Relaxed structures from a DFT study of the CsCl-type NiAl(110) / 6 atomic planes of Ta-terminated anti-CdI2-type Ta2N(0001) / CsCl-type NiAl(110) junction

They can include metastable forms and reference structures, such as a clean host or a free molecule. Learned potentials proposed many of the starting structures, and made any amorphous part.

The stack (Al80N22Ni80Ta44), relaxed in r2SCAN under constraints:
226
Lattice="8.1108 0 0 0.1936 11.3259 0 0 0 42" pbc="T T F"
Ni 2.028 0 6.5
Ni 6.083 0 6.5
Al 0.024 1.416 6.5
Al 4.08 1.416 6.5
Ni 2.076 2.831 6.5
Ni 6.132 2.831 6.5
Al 0.073 4.247 6.5
Al 4.128 4.247 6.5
Ni 2.125 5.663 6.5
Ni 6.18 5.663 6.5
Al 0.121 7.079 6.5
Al 4.176 7.079 6.5
Ni 2.173 8.494 6.5
Ni 6.228 8.494 6.5
Al 0.169 9.91 6.5
Al 4.225 9.91 6.5
Ni 0 0 8.535
Ni 4.055 0 8.535
Al 2.052 1.416 8.535
Al 6.107 1.416 8.535
Ni 0.048 2.831 8.535
Ni 4.104 2.831 8.535
Al 2.1 4.247 8.535
Al 6.156 4.247 8.535
Ni 0.097 5.663 8.535
Ni 4.152 5.663 8.535
Al 2.149 7.079 8.535
Al 6.204 7.079 8.535
Ni 0.145 8.494 8.535
Ni 4.201 8.494 8.535
Al 2.197 9.91 8.535
Al 6.253 9.91 8.535
Ni 2.057 2.777 10.521
Al 4.129 4.209 10.539
Al 8.165 4.238 10.539
Ni 2.12 5.662 10.511
Al 4.177 7.085 10.547
Al 8.214 7.11 10.537
Ni 2.175 8.549 10.529
Ni 2.013 0.003 10.587
Ni 6.074 0.003 10.583
Al 4.077 1.404 10.591
Al 8.119 1.399 10.586
Ni 6.144 2.806 10.601
Ni 6.169 5.658 10.606
Ni 6.197 8.518 10.593
Al 4.222 9.934 10.579
Al 8.263 9.923 10.59
Al 2.065 4.166 12.468
Ni 4.106 5.595 12.503
Ni 0.109 5.704 12.492
Al 2.149 7.161 12.476
Ni 4.088 2.797 12.625
Ni 8.119 2.844 12.595
Al 6.197 7.055 12.635
Ni 4.199 8.521 12.584
Ni 8.227 8.512 12.604
Ni 4.032 0.004 12.658
Ni 8.096 0.004 12.664
Al 2.02 1.407 12.661
Al 6.072 1.418 12.694
Al 6.116 4.257 12.652
Al 2.189 9.932 12.658
Al 6.257 9.91 12.688
Ni 2.086 5.65 14.227
Al 8.137 4.45 14.543
Al 4.102 6.915 14.466
Al 0.277 7.131 14.621
Al 4.031 1.39 14.714
Al 7.991 1.55 14.656
Ni 1.855 2.903 14.655
Al 3.907 4.19 14.653
Ni 2.334 8.499 14.68
Al 4.381 9.786 14.663
Al 8.271 9.905 14.688
Ni 1.997 0.017 14.796
Ni 6.039 3.023 14.837
Ni 6.235 8.232 14.807
Ni 6.086 0.04 14.853
Ni 6.074 5.643 14.854
Ta 2.077 5.607 16.726
Ta 4.328 7.776 16.942
Ta 0.503 0.369 16.993
Ta 5.737 1.487 16.993
Ta 2.772 2.479 16.958
Ta 7.97 3.432 16.986
Ta 7.221 6.636 16.999
Ta 1.329 8.691 16.958
Ta 6.545 9.732 16.955
Ta 3.601 10.807 17.01
Ta 5.051 4.585 17.062
N 3.765 5.957 18.146
N 4.491 2.835 18.23
N 1.599 3.908 18.187
N 6.829 4.861 18.207
N 0.903 6.939 18.203
N 6.068 8.016 18.23
N 3.083 9.043 18.218
N 5.368 11.098 18.242
N 2.231 0.813 18.261
N 7.437 1.766 18.287
N 8.267 10.052 18.3
Ta 0.395 5.227 19.435
Ta 5.545 6.283 19.427
Ta 2.625 7.274 19.435
Ta 6.902 0.105 19.521
Ta 3.985 1.142 19.498
Ta 1.064 2.144 19.467
Ta 6.235 3.199 19.479
Ta 3.306 4.223 19.458
Ta 7.792 8.33 19.481
Ta 4.852 9.361 19.462
Ta 1.932 10.381 19.485
Ta 0.576 0.449 21.844
Ta 2.805 2.496 21.844
Ta 8.005 3.501 21.821
Ta 5.076 4.524 21.8
Ta 2.135 5.579 21.812
Ta 7.325 6.581 21.781
Ta 4.408 7.618 21.757
Ta 1.461 8.668 21.793
Ta 6.652 9.688 21.816
Ta 3.712 10.719 21.798
Ta 5.766 1.44 21.852
N 3.873 5.958 22.991
N 0.969 6.911 23.018
N 6.135 7.952 23.036
N 3.237 8.997 22.978
N 5.437 11.033 23.047
N 2.297 0.783 23.076
N 7.546 1.766 23.132
N 4.482 2.863 23.073
N 1.601 3.814 23.093
N 6.818 4.888 23.05
N 0.31 10.005 23.061
Ta 6.261 3.137 24.218
Ta 4.091 1.086 24.278
Ta 3.341 4.292 24.294
Ta 0.428 5.243 24.32
Ta 5.573 6.237 24.287
Ta 2.696 7.355 24.285
Ta 7.901 8.242 24.269
Ta 4.959 9.318 24.323
Ta 2.063 10.358 24.321
Ta 7.176 11.272 24.336
Ta 1.122 2.115 24.554
Ni 5.23 2.085 26.424
Ni 5.273 4.703 26.442
Ni 5.231 7.697 26.426
Ni 1.205 7.716 26.483
Ni 5.27 10.818 26.474
Al 7.405 3.54 26.626
Ni 1.347 4.832 26.623
Al 3.325 6.18 26.623
Al 7.281 6.34 26.563
Al 3.234 9.151 26.592
Al 7.129 9.271 26.616
Ni 1.062 10.564 26.6
Al 2.926 0.601 26.658
Al 3.171 3.283 26.74
Al 7.206 0.818 26.809
Ni 1.114 2.079 27.052
Al 5.114 0.676 28.643
Al 5.195 3.474 28.627
Al 1.18 6.325 28.618
Al 5.24 6.313 28.585
Ni 3.215 7.727 28.615
Ni 7.279 7.727 28.621
Al 1.205 9.126 28.62
Al 5.249 9.146 28.591
Ni 3.192 4.889 28.685
Ni 7.223 4.934 28.653
Ni 3.278 10.545 28.674
Ni 7.306 10.538 28.694
Al 1.051 0.57 28.803
Ni 3.092 2.026 28.787
Ni 7.206 2.136 28.776
Al 1.135 3.565 28.81
Al 3.097 0.621 30.742
Al 7.134 0.646 30.732
Ni 5.141 2.073 30.673
Al 3.147 3.493 30.74
Al 7.182 3.523 30.74
Ni 5.167 4.925 30.678
Al 3.192 6.332 30.693
Al 7.234 6.327 30.688
Ni 1.186 7.728 30.691
Ni 5.237 7.729 30.696
Al 3.242 9.134 30.689
Al 7.283 9.123 30.7
Ni 5.307 10.539 30.685
Ni 1.08 2.07 30.768
Ni 1.143 4.954 30.757
Ni 1.22 10.508 30.75
Al 1.052 0.653 32.744
Al 5.107 0.653 32.744
Ni 3.103 2.068 32.744
Ni 7.159 2.068 32.744
Al 1.1 3.484 32.744
Al 5.155 3.484 32.744
Ni 3.152 4.9 32.744
Ni 7.207 4.9 32.744
Al 1.148 6.316 32.744
Al 5.204 6.316 32.744
Ni 3.2 7.731 32.744
Ni 7.256 7.731 32.744
Al 1.197 9.147 32.744
Al 5.252 9.147 32.744
Ni 3.249 10.563 32.744
Ni 7.304 10.563 32.744
Al 3.079 0.653 34.779
Al 7.135 0.653 34.779
Ni 1.076 2.068 34.779
Ni 5.131 2.068 34.779
Al 3.128 3.484 34.779
Al 7.183 3.484 34.779
Ni 1.124 4.9 34.779
Ni 5.18 4.9 34.779
Al 3.176 6.316 34.779
Al 7.231 6.316 34.779
Ni 1.173 7.731 34.779
Ni 5.228 7.731 34.779
Al 3.224 9.147 34.779
Al 7.28 9.147 34.779
Ni 1.221 10.563 34.779
Ni 5.276 10.563 34.779

The stack (Al80N22Ni80Ta44), relaxed in r2SCAN under constraints:
226
Lattice="8.1108 0 0 0.1936 11.3259 0 0 0 42" pbc="T T F"
Ni 2.028 0 6.5
Ni 6.083 0 6.5
Al 0.024 1.416 6.5
Al 4.08 1.416 6.5
Ni 2.076 2.831 6.5
Ni 6.132 2.831 6.5
Al 0.073 4.247 6.5
Al 4.128 4.247 6.5
Ni 2.125 5.663 6.5
Ni 6.18 5.663 6.5
Al 0.121 7.079 6.5
Al 4.176 7.079 6.5
Ni 2.173 8.494 6.5
Ni 6.228 8.494 6.5
Al 0.169 9.91 6.5
Al 4.225 9.91 6.5
Ni 0 0 8.535
Ni 4.055 0 8.535
Al 2.052 1.416 8.535
Al 6.107 1.416 8.535
Ni 0.048 2.831 8.535
Ni 4.104 2.831 8.535
Al 2.1 4.247 8.535
Al 6.156 4.247 8.535
Ni 0.097 5.663 8.535
Ni 4.152 5.663 8.535
Al 2.149 7.079 8.535
Al 6.204 7.079 8.535
Ni 0.145 8.494 8.535
Ni 4.201 8.494 8.535
Al 2.197 9.91 8.535
Al 6.253 9.91 8.535
Ni 2.074 2.776 10.528
Al 4.145 4.215 10.536
Al 8.181 4.24 10.547
Ni 2.128 5.664 10.511
Al 4.194 7.087 10.539
Al 8.23 7.116 10.539
Ni 2.191 8.548 10.522
Al 0.026 1.391 10.579
Al 4.096 1.401 10.59
Ni 6.162 2.807 10.594
Ni 6.189 5.667 10.606
Ni 6.215 8.519 10.601
Al 0.171 9.92 10.591
Al 4.24 9.926 10.586
Ni 2.234 11.322 10.587
Ni 6.286 11.322 10.582
Al 2.098 4.164 12.475
Ni 4.139 5.619 12.491
Ni 0.141 5.729 12.503
Al 2.182 7.158 12.468
Ni 0.048 2.805 12.585
Ni 4.131 2.811 12.603
Al 6.161 4.268 12.635
Ni 0.159 8.527 12.626
Ni 4.239 8.483 12.593
Al 2.058 1.393 12.658
Al 6.102 1.413 12.688
Al 6.241 7.066 12.652
Al 2.227 9.918 12.661
Al 6.287 9.906 12.693
Ni 0.215 11.319 12.658
Ni 4.261 11.319 12.663
Ni 2.16 5.673 14.226
Al 0.142 4.411 14.472
Al 4.217 6.875 14.537
Al 3.971 4.192 14.62
Al 4.085 1.416 14.686
Al 7.984 1.537 14.662
Ni 1.915 2.831 14.676
Al 0.34 7.131 14.654
Ni 2.392 8.425 14.657
Al 4.374 9.772 14.656
Al 0.214 9.931 14.716
Ni 6.121 3.081 14.804
Ni 6.319 8.291 14.839
Ni 2.248 11.308 14.796
Ni 6.272 5.673 14.852
Ni 6.279 11.293 14.854
Ta 2.161 5.697 16.725
Ta 8.022 3.532 16.942
Ta 0.634 0.499 17.01
Ta 5.805 1.578 16.956
Ta 2.909 2.616 16.957
Ta 5.131 4.671 17.001
Ta 4.38 7.878 16.985
Ta 1.466 8.827 16.96
Ta 6.611 9.823 16.991
Ta 3.734 10.939 16.993
Ta 7.301 6.72 17.058
N 0.475 5.35 18.147
N 6.979 0.211 18.243
N 1.156 2.262 18.218
N 6.283 3.291 18.232
N 3.336 4.367 18.201
N 5.522 6.449 18.205
N 2.64 7.397 18.185
N 7.856 8.472 18.228
N 4.082 1.255 18.3
N 4.912 9.542 18.288
N 2.007 10.496 18.261
Ta 1.615 4.033 19.434
Ta 6.805 5.024 19.427
Ta 3.844 6.08 19.433
Ta 2.307 0.926 19.486
Ta 7.498 1.946 19.463
Ta 4.557 2.978 19.48
Ta 0.934 7.084 19.457
Ta 6.115 8.108 19.479
Ta 3.174 9.163 19.466
Ta 0.253 10.166 19.498
Ta 5.447 11.202 19.522
Ta 0.526 0.587 21.798
Ta 5.697 1.618 21.816
Ta 2.777 2.639 21.792
Ta 7.941 3.688 21.757
Ta 5.024 4.725 21.78
Ta 2.103 5.727 21.811
Ta 7.274 6.782 21.799
Ta 4.344 7.806 21.82
Ta 1.433 8.81 21.844
Ta 3.663 10.857 21.844
Ta 6.583 9.866 21.851
N 6.913 0.273 23.047
N 1.002 2.31 22.978
N 6.214 3.355 23.036
N 3.27 4.396 23.017
N 0.365 5.349 22.99
N 5.531 6.419 23.049
N 3.928 1.301 23.061
N 2.637 7.492 23.092
N 7.867 8.443 23.072
N 4.803 9.541 23.131
N 1.942 10.523 23.076
Ta 6.089 8.169 24.218
Ta 5.173 0.034 24.336
Ta 2.174 0.949 24.321
Ta 7.389 1.988 24.323
Ta 4.448 3.065 24.269
Ta 1.542 3.953 24.285
Ta 6.776 5.07 24.286
Ta 3.811 6.063 24.319
Ta 0.897 7.014 24.292
Ta 8.259 10.219 24.279
Ta 3.115 9.191 24.553
Ni 7.115 3.613 26.425
Ni 7.073 6.607 26.44
Ni 7.112 9.226 26.426
Ni 7.075 0.491 26.473
Ni 3.032 3.595 26.482
Ni 3.173 0.75 26.6
Al 5.217 2.039 26.616
Al 1.001 2.159 26.591
Al 5.066 4.97 26.563
Al 0.909 5.129 26.622
Ni 2.888 6.479 26.621
Al 4.94 7.77 26.625
Al 1.061 8.029 26.737
Al 1.31 10.711 26.658
Al 5.136 10.494 26.81
Ni 3.12 9.23 27.051
Al 3.027 2.185 28.62
Al 7.095 2.164 28.591
Ni 1.018 3.583 28.615
Ni 5.064 3.583 28.621
Al 3.052 4.986 28.617
Al 7.104 4.997 28.584
Al 7.149 7.837 28.626
Al 7.229 10.635 28.643
Ni 0.955 0.766 28.675
Ni 5.037 0.773 28.695
Ni 1.04 6.421 28.683
Ni 5.121 6.376 28.653
Al 3.097 7.745 28.809
Ni 5.138 9.174 28.776
Ni 1.14 9.284 28.786
Al 3.181 10.74 28.803
Ni 3.012 0.802 30.749
Ni 7.035 0.771 30.685
Al 0.99 2.176 30.688
Al 5.059 2.187 30.699
Ni 3.045 3.582 30.691
Ni 7.105 3.582 30.696
Al 1.04 4.978 30.692
Al 5.108 4.984 30.687
Ni 7.175 6.385 30.677
Al 1.085 7.817 30.739
Al 5.161 7.788 30.739
Ni 7.201 9.237 30.672
Al 1.134 10.689 30.741
Al 5.208 10.664 30.731
Ni 3.088 6.356 30.756
Ni 3.152 9.24 30.767
Ni 0.982 0.747 32.743
Ni 5.038 0.747 32.743
Al 3.034 2.163 32.743
Al 7.089 2.163 32.743
Ni 1.031 3.579 32.743
Ni 5.086 3.579 32.743
Al 3.082 4.994 32.743
Al 7.138 4.994 32.743
Ni 1.079 6.41 32.743
Ni 5.134 6.41 32.743
Al 3.131 7.826 32.743
Al 7.186 7.826 32.743
Ni 1.127 9.242 32.743
Ni 5.183 9.242 32.743
Al 3.179 10.657 32.743
Al 7.235 10.657 32.743
Ni 3.01 0.747 34.778
Ni 7.065 0.747 34.778
Al 1.006 2.163 34.778
Al 5.062 2.163 34.778
Ni 3.058 3.579 34.778
Ni 7.114 3.579 34.778
Al 1.055 4.994 34.778
Al 5.11 4.994 34.778
Ni 3.107 6.41 34.778
Ni 7.162 6.41 34.778
Al 1.103 7.826 34.778
Al 5.159 7.826 34.778
Ni 3.155 9.242 34.778
Ni 7.21 9.242 34.778
Al 1.152 10.657 34.778
Al 5.207 10.657 34.778

The stack (Al79N22Ni79Ta44), relaxed in r2SCAN under constraints:
224
Lattice="8.1108 0 0 0.1936 11.3259 0 0 0 42" pbc="T T F"
Ni 2.028 0 6.5
Ni 6.083 0 6.5
Al 0.024 1.416 6.5
Al 4.08 1.416 6.5
Ni 2.076 2.831 6.5
Ni 6.132 2.831 6.5
Al 0.073 4.247 6.5
Al 4.128 4.247 6.5
Ni 2.125 5.663 6.5
Ni 6.18 5.663 6.5
Al 0.121 7.079 6.5
Al 4.176 7.079 6.5
Ni 2.173 8.494 6.5
Ni 6.228 8.494 6.5
Al 0.169 9.91 6.5
Al 4.225 9.91 6.5
Ni 0 0 8.535
Ni 4.055 0 8.535
Al 2.052 1.416 8.535
Al 6.107 1.416 8.535
Ni 0.048 2.831 8.535
Ni 4.104 2.831 8.535
Al 2.1 4.247 8.535
Al 6.156 4.247 8.535
Ni 0.097 5.663 8.535
Ni 4.152 5.663 8.535
Al 2.149 7.079 8.535
Al 6.204 7.079 8.535
Ni 0.145 8.494 8.535
Ni 4.201 8.494 8.535
Al 2.197 9.91 8.535
Al 6.253 9.91 8.535
Ni 2.059 2.778 10.525
Al 4.132 4.21 10.542
Al 8.167 4.236 10.544
Ni 2.121 5.657 10.512
Al 4.179 7.082 10.545
Al 8.216 7.11 10.538
Ni 2.176 8.548 10.527
Ni 2.019 0.006 10.589
Ni 6.074 0.003 10.581
Al 4.08 1.407 10.593
Al 8.121 1.399 10.588
Ni 6.146 2.806 10.603
Ni 6.174 5.657 10.609
Ni 6.199 8.518 10.594
Al 4.223 9.933 10.58
Al 8.266 9.925 10.59
Al 2.069 4.162 12.477
Ni 4.115 5.598 12.507
Ni 0.113 5.705 12.497
Al 2.153 7.156 12.472
Ni 4.094 2.801 12.63
Ni 8.123 2.833 12.603
Al 6.204 7.061 12.636
Ni 4.201 8.509 12.579
Ni 8.234 8.517 12.604
Ni 4.036 0.008 12.659
Ni 8.101 0.007 12.665
Al 2.026 1.406 12.668
Al 6.075 1.417 12.698
Al 6.124 4.259 12.658
Al 2.195 9.93 12.655
Al 6.26 9.909 12.685
Ni 2.098 5.654 14.23
Al 8.157 4.447 14.539
Al 4.118 6.913 14.484
Al 0.286 7.135 14.62
Al 4.063 1.395 14.718
Al 7.968 1.54 14.669
Ni 1.863 2.881 14.676
Al 3.917 4.198 14.661
Ni 2.337 8.476 14.664
Al 4.356 9.777 14.651
Al 0.191 9.911 14.691
Ni 2.026 0.012 14.8
Ni 6.118 5.688 14.849
Ni 6.257 8.282 14.802
Ni 6.056 3.074 14.865
Ni 6.261 11.286 14.854
Ta 2.138 5.653 16.729
Ta 0.576 0.395 17
Ta 5.805 1.504 16.982
Ta 2.841 2.512 16.969
Ta 8.033 3.451 16.991
Ta 7.272 6.67 17.011
Ta 4.391 7.808 16.952
Ta 1.397 8.73 16.963
Ta 6.61 9.756 16.975
Ta 3.681 10.844 17.012
Ta 5.107 4.627 17.053
N 4.565 2.858 18.219
N 1.657 3.95 18.18
N 6.883 4.895 18.203
N 3.827 5.995 18.156
N 0.961 6.985 18.211
N 3.153 9.082 18.23
N 2.299 0.835 18.263
N 7.499 1.787 18.288
N 6.125 8.051 18.254
N 0.231 10.08 18.309
N 5.442 11.118 18.254
Ta 3.363 4.263 19.446
Ta 0.452 5.264 19.434
Ta 5.611 6.315 19.442
Ta 2.686 7.318 19.447
Ta 6.968 0.123 19.52
Ta 4.052 1.174 19.491
Ta 1.128 2.177 19.467
Ta 6.305 3.225 19.462
Ta 7.859 8.356 19.497
Ta 4.919 9.387 19.485
Ta 1.999 10.414 19.504
Ta 5.845 1.46 21.82
Ta 2.903 2.499 21.809
Ta 8.074 3.543 21.803
Ta 5.14 4.558 21.784
Ta 2.219 5.599 21.768
Ta 7.387 6.645 21.788
Ta 4.454 7.672 21.812
Ta 1.505 8.708 21.832
Ta 6.695 9.725 21.85
Ta 3.772 10.741 21.845
Ta 0.648 0.458 21.865
N 4.638 2.869 23.045
N 1.721 3.934 22.98
N 6.901 4.895 23.019
N 3.934 5.93 23.005
N 0.993 7.008 23.026
N 3.23 9.038 23.047
N 2.342 0.795 23.102
N 7.572 1.778 23.082
N 6.21 7.972 23.059
N 0.322 10.026 23.142
N 5.578 11.068 23.13
Ta 4.111 1.114 24.234
Ta 1.2 2.284 24.286
Ta 6.393 3.174 24.266
Ta 3.419 4.228 24.31
Ta 0.514 5.315 24.287
Ta 5.678 6.187 24.259
Ta 2.776 7.295 24.265
Ta 4.967 9.294 24.336
Ta 2.108 10.37 24.407
Ta 7.125 0.093 24.472
Ta 7.887 8.335 24.461
Ni 3.316 2.481 26.345
Ni 3.484 5.951 26.389
Ni 3.309 8.691 26.445
Ni 3.784 11.168 26.424
Al 5.58 1.42 26.533
Ni 7.635 2.782 26.459
Al 1.553 4.211 26.535
Al 5.319 4.3 26.503
Ni 7.389 5.69 26.465
Ni 0.734 9.732 26.503
Al 1.26 0.882 26.565
Al 1.297 7.214 26.567
Al 5.466 7.397 26.589
Al 6.19 10.012 26.612
Al 3.421 1.375 28.502
Ni 1.395 2.737 28.469
Ni 5.477 2.823 28.52
Al 3.441 4.243 28.479
Al 7.511 4.246 28.499
Ni 1.418 5.696 28.506
Ni 5.505 5.721 28.498
Al 3.479 7.122 28.525
Al 7.535 7.127 28.55
Al 3.55 9.925 28.547
Al 7.471 1.387 28.566
Ni 1.52 8.532 28.631
Ni 5.607 11.308 28.616
Ni 5.557 8.577 28.654
Al 7.672 9.92 28.694
Ni 1.573 11.273 28.702
Al 1.431 4.247 30.54
Ni 3.377 0.016 30.585
Ni 7.43 0.039 30.637
Al 1.382 1.437 30.601
Al 5.427 1.441 30.592
Ni 3.422 2.848 30.563
Ni 7.491 2.858 30.593
Al 5.477 4.254 30.554
Ni 7.528 5.647 30.582
Ni 3.489 5.655 30.572
Al 1.48 7.066 30.585
Al 5.527 7.072 30.596
Ni 3.541 8.492 30.582
Ni 7.584 8.464 30.635
Al 5.585 9.93 30.646
Al 1.527 9.898 30.663
Ni 1.352 0.005 32.628
Ni 5.408 0.005 32.628
Al 3.404 1.421 32.628
Al 7.46 1.421 32.628
Ni 1.401 2.836 32.628
Ni 5.456 2.836 32.628
Al 3.453 4.252 32.628
Al 7.508 4.252 32.628
Ni 1.449 5.668 32.628
Ni 5.505 5.668 32.628
Al 3.501 7.083 32.628
Al 7.556 7.083 32.628
Ni 1.498 8.499 32.628
Ni 5.553 8.499 32.628
Al 3.549 9.915 32.628
Al 7.605 9.915 32.628
Ni 3.38 0.005 34.662
Ni 7.435 0.005 34.662
Al 1.377 1.421 34.662
Al 5.432 1.421 34.662
Ni 3.428 2.836 34.662
Ni 7.484 2.836 34.662
Al 1.425 4.252 34.662
Al 5.48 4.252 34.662
Ni 3.477 5.668 34.662
Ni 7.532 5.668 34.662
Al 1.473 7.083 34.662
Al 5.529 7.083 34.662
Ni 3.525 8.499 34.662
Ni 7.581 8.499 34.662
Al 1.522 9.915 34.662
Al 5.577 9.915 34.662

The stack (Al78N22Ni78Ta44), relaxed in r2SCAN under constraints:
222
Lattice="8.1108 0 0 0.1936 11.3259 0 0 0 42" pbc="T T F"
Ni 1.566 0.051 6.5
Ni 5.621 0.051 6.5
Al 3.618 1.466 6.5
Al 7.673 1.466 6.5
Ni 1.614 2.882 6.5
Ni 5.67 2.882 6.5
Al 3.666 4.298 6.5
Al 7.722 4.298 6.5
Ni 1.663 5.713 6.5
Ni 5.718 5.713 6.5
Al 3.715 7.129 6.5
Al 7.77 7.129 6.5
Ni 1.711 8.545 6.5
Ni 5.766 8.545 6.5
Al 3.763 9.961 6.5
Al 7.818 9.961 6.5
Ni 3.594 0.051 8.535
Ni 7.649 0.051 8.535
Al 1.59 1.466 8.535
Al 5.645 1.466 8.535
Ni 3.642 2.882 8.535
Ni 7.697 2.882 8.535
Al 1.638 4.298 8.535
Al 5.694 4.298 8.535
Ni 3.69 5.713 8.535
Ni 7.746 5.713 8.535
Al 1.687 7.129 8.535
Al 5.742 7.129 8.535
Ni 3.739 8.545 8.535
Ni 7.794 8.545 8.535
Al 1.735 9.961 8.535
Al 5.791 9.961 8.535
Ni 5.729 5.68 10.525
Al 3.714 7.146 10.499
Al 7.767 7.114 10.515
Ni 5.768 8.58 10.526
Ni 1.558 0.064 10.591
Ni 5.629 0.072 10.579
Al 3.616 1.472 10.621
Al 7.681 1.465 10.607
Ni 1.624 2.871 10.599
Ni 5.666 2.861 10.568
Al 3.665 4.282 10.562
Al 7.731 4.278 10.569
Ni 1.671 5.702 10.578
Ni 1.701 8.553 10.58
Al 3.761 9.978 10.576
Al 7.825 9.973 10.565
Ni 7.75 5.738 12.543
Ni 3.671 5.773 12.46
Al 5.684 7.125 12.467
Ni 3.725 8.514 12.53
Ni 7.8 8.468 12.505
Ni 7.684 2.896 12.641
Al 5.692 4.333 12.596
Al 1.695 7.121 12.615
Al 1.767 9.924 12.635
Al 5.822 9.918 12.61
Ni 3.635 0.024 12.652
Ni 7.66 -0.001 12.662
Al 1.612 1.478 12.683
Al 5.652 1.473 12.661
Ni 3.659 2.983 12.694
Al 1.631 4.344 12.661
Al 7.171 7.034 14.546
Al 3.504 1.507 14.626
Al 7.591 4.301 14.627
Al 3.797 4.841 14.596
Al 7.891 9.648 14.569
Al 3.953 9.837 14.591
Ni 5.779 0.03 14.693
Al 7.849 1.42 14.656
Ni 5.536 2.935 14.702
Ni 1.47 5.88 14.742
Ni 4.512 7.319 14.656
Ni 1.945 8.359 14.714
Ni 1.746 3.241 14.819
Ni 1.762 11.093 14.771
Ta 6.049 5.633 16.684
Ta 5.48 8.717 16.692
Ta 1.646 1.495 16.846
Ta 3.148 6.681 16.754
Ta 0.286 7.752 16.821
Ta 4.553 0.412 16.876
Ta 6.781 2.55 16.895
Ta 3.868 3.44 16.875
Ta 0.949 4.603 16.933
Ta 2.483 9.757 16.894
Ta 7.69 10.863 16.898
N 7.784 5.985 18.03
N 4.936 7.022 18.013
N 6.278 0.825 18.141
N 0.424 2.852 18.119
N 5.606 3.944 18.079
N 2.72 4.927 18.053
N 2.025 8.012 18.108
N 7.151 9.074 18.097
N 4.268 10.045 18.135
N 1.327 11.12 18.149
N 3.34 1.794 18.182
Ta 5.101 2.185 19.348
Ta 7.335 4.258 19.342
Ta 4.412 5.275 19.288
Ta 1.478 6.305 19.313
Ta 6.672 7.324 19.306
Ta 3.75 8.348 19.327
Ta 0.806 9.372 19.338
Ta 2.848 0.126 19.398
Ta 8.037 1.155 19.37
Ta 2.159 3.226 19.354
Ta 5.987 10.404 19.373
Ta 3.264 6.626 21.628
Ta 4.633 0.447 21.713
Ta 1.7 1.477 21.738
Ta 6.887 2.494 21.685
Ta 3.953 3.526 21.672
Ta 1.011 4.567 21.678
Ta 6.185 5.597 21.656
Ta 0.318 7.674 21.653
Ta 5.499 8.707 21.688
Ta 2.554 9.731 21.699
Ta 7.744 10.754 21.72
N 2.771 4.958 22.844
N 0.506 2.809 22.947
N 5.687 3.9 22.907
N 7.944 5.928 22.885
N 4.978 6.958 22.877
N 2.037 8.033 22.891
N 7.264 9.004 22.929
N 4.279 10.066 22.918
N 6.438 0.768 22.996
N 3.391 1.825 22.973
N 1.369 11.056 23.013
Ta 5.162 2.149 24.093
Ta 7.442 4.202 24.131
Ta 1.559 6.34 24.15
Ta 6.725 7.215 24.127
Ta 3.822 8.321 24.132
Ta 2.243 3.312 24.152
Ta 4.465 5.257 24.18
Ta 6.019 10.327 24.205
Ta 2.963 0.071 24.272
Ta 0.062 1.119 24.342
Ta 0.825 9.361 24.333
Ni 4.364 3.511 26.207
Ni 4.642 0.872 26.284
Ni 0.574 3.816 26.325
Ni 0.331 6.722 26.333
Ni 4.541 6.984 26.255
Ni 4.36 9.719 26.313
Al 2.313 1.911 26.43
Al 6.631 2.451 26.399
Al 2.606 5.245 26.4
Al 6.372 5.332 26.37
Al 2.351 8.241 26.435
Ni 1.791 10.759 26.37
Al 6.523 8.43 26.457
Al 7.243 11.043 26.48
Ni 2.45 3.769 28.333
Al 4.497 5.274 28.343
Al 0.417 2.42 28.43
Al 4.478 2.408 28.365
Ni 6.535 3.856 28.386
Al 0.457 5.279 28.365
Ni 2.474 6.728 28.373
Ni 6.561 6.753 28.364
Al 0.481 8.16 28.416
Al 4.536 8.154 28.391
Al 4.608 10.958 28.411
Ni 6.469 1.014 28.483
Ni 2.577 9.564 28.496
Ni 6.613 9.61 28.521
Ni 2.437 0.98 28.567
Al 0.619 10.953 28.559
Ni 4.438 1.05 30.449
Ni 4.484 3.881 30.427
Al 2.493 5.28 30.405
Al 6.538 5.287 30.419
Ni 0.479 6.681 30.447
Ni 4.551 6.688 30.435
Al 2.542 8.1 30.45
Ni 4.602 9.525 30.446
Ni 0.38 1.072 30.501
Al 2.443 2.471 30.465
Al 6.488 2.474 30.457
Ni 0.442 3.891 30.458
Al 6.588 8.105 30.461
Ni 0.535 9.498 30.5
Al 2.589 10.932 30.527
Al 6.646 10.964 30.511
Ni 2.418 1.039 32.491
Ni 6.473 1.039 32.491
Al 0.414 2.454 32.491
Al 4.47 2.454 32.491
Ni 2.466 3.87 32.491
Ni 6.521 3.87 32.491
Al 0.463 5.286 32.491
Al 4.518 5.286 32.491
Ni 2.514 6.702 32.491
Ni 6.57 6.702 32.491
Al 0.511 8.117 32.491
Al 4.566 8.117 32.491
Ni 2.563 9.533 32.491
Ni 6.618 9.533 32.491
Al 0.559 10.949 32.491
Al 4.615 10.949 32.491
Ni 0.39 1.039 34.526
Ni 4.445 1.039 34.526
Al 2.442 2.454 34.526
Al 6.497 2.454 34.526
Ni 0.438 3.87 34.526
Ni 4.494 3.87 34.526
Al 2.49 5.286 34.526
Al 6.546 5.286 34.526
Ni 0.487 6.702 34.526
Ni 4.542 6.702 34.526
Al 2.539 8.117 34.526
Al 6.594 8.117 34.526
Ni 0.535 9.533 34.526
Ni 4.591 9.533 34.526
Al 2.587 10.949 34.526
Al 6.642 10.949 34.526
